Relaxed structures: F-43m CdTe(100) on Pnma Ca2Ge(100)

4 cells of CdTe(100) on 2 of Ca2Ge(100), with [01-1] along [001]; the film is strained by +4.5% and −2.5% in the plane and −1.3% along its normal. The learned potential PET-MAD placed the film on the substrate, for up to three pairs of terminations. DFT then relaxed up to 6 Å on each side of the interface, with the rest of the substrate held and the rest of the film rigid, and the same atoms of each slab alone.

The interface (48 Ca, 28 Cd, 24 Ge and 28 Te atoms), relaxed in r2SCAN+rVV10:
128
Lattice="0 8.9986 0 -9.6456 0 0 0 0 60.48" pbc="T T F"
Ca -8.441 7.314 7.838
Ca -3.619 7.314 7.838
Ca -8.445 3.648 8.312
Ca -3.622 3.648 8.312
Ge -6.031 5.561 8.933
Ge -1.208 5.561 8.933
Ge -8.44 0.964 9.406
Ge -3.617 0.964 9.406
Ca -6.027 8.479 10.032
Ca -1.205 8.479 10.032
Ca -6.025 2.901 10.918
Ca -1.202 2.901 10.918
Ca -8.438 6.122 11.284
Ca -3.615 6.122 11.284
Ca -8.441 0.69 12.372
Ca -3.618 0.69 12.372
Ge -6.029 8.071 13.026
Ge -1.206 8.071 13.026
Ge -8.44 3.572 13.079
Ge -3.617 3.572 13.079
Ca -6.029 5.186 13.781
Ca -1.206 5.186 13.781
Ca -6.029 1.605 14.815
Ca -1.206 1.605 14.815
Ca -8.44 7.394 15.097
Ca -3.617 7.394 15.097
Ca -8.44 3.813 16.131
Ca -3.617 3.813 16.131
Ge -6.029 5.427 16.833
Ge -1.206 5.427 16.833
Ge -8.44 0.927 16.887
Ge -3.617 0.927 16.887
Ca -6.029 8.312 17.589
Ca -1.206 8.312 17.589
Ca -6.029 2.895 18.623
Ca -1.206 2.895 18.623
Ca -8.44 6.104 18.904
Ca -3.617 6.104 18.904
Ca -8.44 0.687 19.939
Ca -3.617 0.687 19.939
Ge -6.029 8.071 20.641
Ge -1.206 8.071 20.641
Ge -8.44 3.572 20.694
Ge -3.617 3.572 20.694
Ca -6.029 5.186 21.397
Ca -1.206 5.186 21.397
Ca -6.029 1.605 22.431
Ca -1.206 1.605 22.431
Ca -8.44 7.394 22.712
Ca -3.617 7.394 22.712
Ca -8.44 3.813 23.746
Ca -3.617 3.813 23.746
Ge -8.403 0.923 24.329
Ge -6.029 5.427 24.449
Ge -1.206 5.427 24.449
Ge -3.621 0.969 24.571
Ca -5.993 8.291 25.12
Ca -1.206 8.29 25.076
Ca -1.361 2.935 26.277
Ca -5.905 3.032 26.34
Ca -3.626 6.025 26.684
Ca -8.633 5.931 26.785
Ca -8.483 0.583 27.213
Ca -3.591 0.559 27.665
Ge -8.432 3.235 28.049
Ge -1.118 7.992 27.953
Ge -6.149 7.869 28.162
Ge -3.675 3.477 28.601
Cd -8.664 7.753 29.702
Ca -0.998 1.876 29.827
Ca -6.392 1.644 29.878
Ca -5.898 5.424 30.013
Ca -2.068 6.023 30.009
Te -8.855 4.653 30.28
Te -4.47 8.217 30.288
Cd -3.742 3.382 31.383
Cd -8.59 0.356 32.04
Cd -4.047 5.821 32.697
Te -6.203 2.148 32.918
Te -1.48 2.159 32.893
Te -1.342 6.771 33.002
Te -6.765 6.617 33.058
Cd -1.484 4.436 34.617
Cd -6.424 4.349 34.688
Cd -6.316 8.876 34.651
Cd -1.585 8.981 34.704
Te -8.782 4.414 36.2
Te -3.959 4.414 36.2
Te -8.782 8.914 36.2
Te -3.959 8.914 36.2
Cd -8.782 2.164 37.899
Cd -3.959 2.164 37.899
Cd -8.782 6.663 37.899
Cd -3.959 6.663 37.899
Te -6.371 2.165 39.421
Te -1.548 2.165 39.421
Te -6.371 6.664 39.421
Te -1.548 6.664 39.421
Cd -6.371 4.414 41.121
Cd -1.548 4.414 41.121
Cd -6.371 8.913 41.121
Cd -1.548 8.913 41.121
Te -8.782 4.414 42.642
Te -3.959 4.414 42.642
Te -8.782 8.914 42.642
Te -3.959 8.914 42.642
Cd -8.782 2.164 44.342
Cd -3.959 2.164 44.342
Cd -8.782 6.663 44.342
Cd -3.959 6.663 44.342
Te -6.371 2.165 45.864
Te -1.548 2.165 45.864
Te -6.371 6.664 45.864
Te -1.548 6.664 45.864
Cd -6.36 4.384 47.557
Cd -1.544 4.443 47.554
Cd -6.367 8.942 47.554
Cd -1.538 8.883 47.557
Te -8.778 4.43 49.093
Te -3.953 4.424 49.102
Te -8.775 8.923 49.102
Te -3.955 8.929 49.093
Cd -9.446 2.186 50.657
Cd -3.272 2.175 50.664
Cd -8.095 6.675 50.664
Cd -4.623 6.685 50.657
Te -1.532 2.126 52.702
Te -6.355 6.625 52.702

The strained slab of F-43m CdTe(100) alone (28 Cd and 28 Te atoms), relaxed in r2SCAN+rVV10:
56
Lattice="0 8.9986 0 -9.6456 0 0 0 0 38.4" pbc="T T F"
Te -8.801 4.345 7.585
Te -3.973 8.848 7.585
Cd -3.947 1.545 9.655
Cd -8.773 2.652 9.659
Cd -8.77 6.043 9.654
Cd -3.95 7.155 9.658
Te -6.363 2.1 11.09
Te -1.541 2.098 11.093
Te -6.364 6.598 11.091
Te -1.54 6.599 11.089
Cd -6.35 4.348 12.797
Cd -1.562 4.35 12.797
Cd -6.385 8.849 12.797
Cd -1.527 8.846 12.798
Te -8.778 4.346 14.308
Te -3.956 4.346 14.308
Te -8.778 8.845 14.308
Te -3.956 8.845 14.308
Cd -8.779 2.095 16.007
Cd -3.956 2.095 16.007
Cd -8.779 6.595 16.007
Cd -3.956 6.595 16.007
Te -6.367 2.096 17.529
Te -1.544 2.096 17.529
Te -6.367 6.595 17.529
Te -1.544 6.595 17.529
Cd -6.367 4.345 19.229
Cd -1.544 4.345 19.229
Cd -6.367 8.844 19.229
Cd -1.544 8.844 19.229
Te -8.778 4.346 20.751
Te -3.956 4.346 20.751
Te -8.778 8.845 20.751
Te -3.956 8.845 20.751
Cd -8.779 2.095 22.45
Cd -3.956 2.095 22.45
Cd -8.779 6.595 22.45
Cd -3.956 6.595 22.45
Te -6.367 2.096 23.972
Te -1.544 2.096 23.972
Te -6.367 6.595 23.972
Te -1.544 6.595 23.972
Cd -6.357 4.316 25.665
Cd -1.541 4.374 25.662
Cd -1.534 8.815 25.665
Cd -6.364 8.873 25.662
Te -8.775 4.361 27.201
Te -3.949 4.355 27.21
Te -8.772 8.854 27.21
Te -3.952 8.861 27.201
Cd -9.442 2.117 28.765
Cd -3.268 2.107 28.772
Cd -8.091 6.606 28.772
Cd -4.619 6.617 28.765
Te -1.529 2.057 30.81
Te -6.351 6.557 30.81

The interface (48 Ca, 28 Cd, 24 Ge and 28 Te atoms), relaxed in r2SCAN+rVV10:
128
Lattice="0 8.9986 0 -9.6456 0 0 0 0 57.6" pbc="T T F"
Ca -8.441 7.314 6.953
Ca -3.619 7.314 6.953
Ca -8.445 3.648 7.427
Ca -3.622 3.648 7.427
Ge -6.031 5.561 8.049
Ge -1.208 5.561 8.049
Ge -8.44 0.964 8.521
Ge -3.617 0.964 8.521
Ca -6.027 8.479 9.147
Ca -1.205 8.479 9.147
Ca -6.025 2.901 10.033
Ca -1.202 2.901 10.033
Ca -8.438 6.122 10.399
Ca -3.615 6.122 10.399
Ca -8.441 0.69 11.487
Ca -3.618 0.69 11.487
Ge -6.029 8.071 12.141
Ge -1.206 8.071 12.141
Ge -8.44 3.572 12.194
Ge -3.617 3.572 12.194
Ca -6.029 5.186 12.896
Ca -1.206 5.186 12.896
Ca -6.029 1.605 13.931
Ca -1.206 1.605 13.931
Ca -8.44 7.394 14.212
Ca -3.617 7.394 14.212
Ca -8.44 3.813 15.246
Ca -3.617 3.813 15.246
Ge -6.029 5.427 15.948
Ge -1.206 5.427 15.948
Ge -8.44 0.927 16.002
Ge -3.617 0.927 16.002
Ca -6.029 8.312 16.704
Ca -1.206 8.312 16.704
Ca -6.029 2.895 17.738
Ca -1.206 2.895 17.738
Ca -8.44 6.104 18.019
Ca -3.617 6.104 18.019
Ca -8.44 0.687 19.054
Ca -3.617 0.687 19.054
Ge -8.44 3.572 19.809
Ge -3.617 3.572 19.809
Ge -6.029 8.071 19.756
Ge -1.206 8.071 19.756
Ca -6.029 5.186 20.512
Ca -1.206 5.186 20.512
Ca -6.029 1.605 21.546
Ca -1.206 1.605 21.546
Ca -8.44 7.394 21.827
Ca -3.617 7.394 21.827
Ca -8.44 3.813 22.861
Ca -3.617 3.813 22.861
Ge -8.439 0.93 23.381
Ge -6.029 5.427 23.564
Ge -1.206 5.427 23.564
Ge -3.613 0.976 23.752
Ca -6.034 8.31 24.199
Ca -1.196 8.308 24.204
Ca -5.966 3.004 25.455
Ca -1.272 3.012 25.464
Ca -8.44 6.056 25.751
Ca -3.629 6.079 25.8
Ca -8.439 0.752 26.287
Ca -3.613 0.513 26.862
Ge -6.166 8.025 27.134
Ge -1.05 8.023 27.146
Ge -8.446 3.503 27.5
Ge -3.627 3.488 27.608
Ca -6.108 5.372 28.745
Cd -8.435 7.83 28.691
Ca -1.147 5.377 28.76
Ca -6.34 1.619 29.066
Ca -0.892 1.617 29.089
Cd -3.639 3.512 30.216
Te -6.189 8.032 31.02
Te -1.31 8.05 31.016
Te -6.163 3.6 31.481
Te -1.137 3.606 31.501
Cd -6.14 1.079 32.98
Cd -1.307 1.075 32.979
Cd -6.13 6.071 33.028
Cd -1.298 6.094 33.016
Te -8.543 1.306 34.493
Te -3.721 1.302 34.478
Te -8.538 5.834 34.509
Te -3.71 5.835 34.495
Cd -8.536 3.57 36.192
Cd -3.713 3.57 36.192
Cd -8.536 8.069 36.192
Cd -3.713 8.069 36.192
Te -6.125 3.571 37.714
Te -1.302 3.571 37.714
Te -6.125 8.07 37.714
Te -1.302 8.07 37.714
Cd -6.125 1.32 39.413
Cd -1.302 1.32 39.413
Cd -6.125 5.819 39.413
Cd -1.302 5.819 39.413
Te -8.536 1.321 40.935
Te -3.713 1.321 40.935
Te -8.536 5.82 40.935
Te -3.713 5.82 40.935
Cd -8.536 3.57 42.634
Cd -3.713 3.57 42.634
Cd -8.536 8.069 42.634
Cd -3.713 8.069 42.634
Te -6.125 3.571 44.156
Te -1.302 3.571 44.156
Te -6.125 8.07 44.156
Te -1.302 8.07 44.156
Cd -6.125 1.32 45.855
Cd -1.302 1.32 45.855
Cd -6.125 5.819 45.855
Cd -1.302 5.819 45.855
Te -8.518 1.322 47.369
Te -3.731 1.323 47.368
Te -8.554 5.822 47.368
Te -3.695 5.821 47.369
Cd -8.533 3.573 49.08
Cd -3.702 3.571 49.082
Cd -8.525 8.07 49.082
Cd -3.71 8.073 49.08
Te -6.12 3.947 50.649
Te -1.297 8.446 50.649
Cd -6.122 1.329 50.699
Te -1.296 3.211 50.66
Cd -1.299 5.829 50.699
Te -6.119 7.71 50.66

The strained slab of F-43m CdTe(100) alone (28 Cd and 28 Te atoms), relaxed in r2SCAN+rVV10:
56
Lattice="0 8.9986 0 -9.6456 0 0 0 0 33.6" pbc="T T F"
Te -6.365 3.58 7.06
Cd -3.712 3.577 7.085
Te -1.06 3.58 7.06
Cd -8.535 8.077 7.087
Te -5.883 8.079 7.059
Te -1.542 8.08 7.06
Cd -6.123 1.33 8.791
Cd -1.3 1.331 8.793
Cd -6.122 5.83 8.792
Cd -1.3 5.83 8.791
Te -8.534 1.319 10.338
Te -3.712 1.342 10.338
Te -8.535 5.841 10.338
Te -3.711 5.819 10.338
Cd -8.536 3.58 12.031
Cd -3.713 3.58 12.031
Cd -8.536 8.08 12.031
Cd -3.713 8.08 12.031
Te -6.124 3.581 13.553
Te -1.301 3.581 13.553
Te -6.124 8.08 13.553
Te -1.301 8.08 13.553
Cd -6.124 1.331 15.252
Cd -1.302 1.331 15.252
Cd -6.124 5.83 15.252
Cd -1.302 5.83 15.252
Te -8.536 1.331 16.774
Te -3.713 1.331 16.774
Te -8.536 5.831 16.774
Te -3.713 5.831 16.774
Cd -8.536 3.58 18.473
Cd -3.713 3.58 18.473
Cd -8.536 8.08 18.473
Cd -3.713 8.08 18.473
Te -6.124 3.581 19.995
Te -1.301 3.581 19.995
Te -6.124 8.08 19.995
Te -1.301 8.08 19.995
Cd -6.124 1.331 21.694
Cd -1.302 1.331 21.694
Cd -6.124 5.83 21.694
Cd -1.302 5.83 21.694
Te -8.517 1.333 23.208
Te -3.731 1.334 23.207
Te -8.554 5.833 23.207
Te -3.694 5.832 23.208
Cd -8.532 3.584 24.919
Cd -3.702 3.582 24.921
Cd -8.524 8.081 24.921
Cd -3.71 8.083 24.919
Cd -6.121 1.34 26.538
Te -1.296 3.221 26.499
Te -6.12 3.957 26.488
Cd -1.299 5.839 26.538
Te -6.118 7.72 26.499
Te -1.297 8.456 26.488
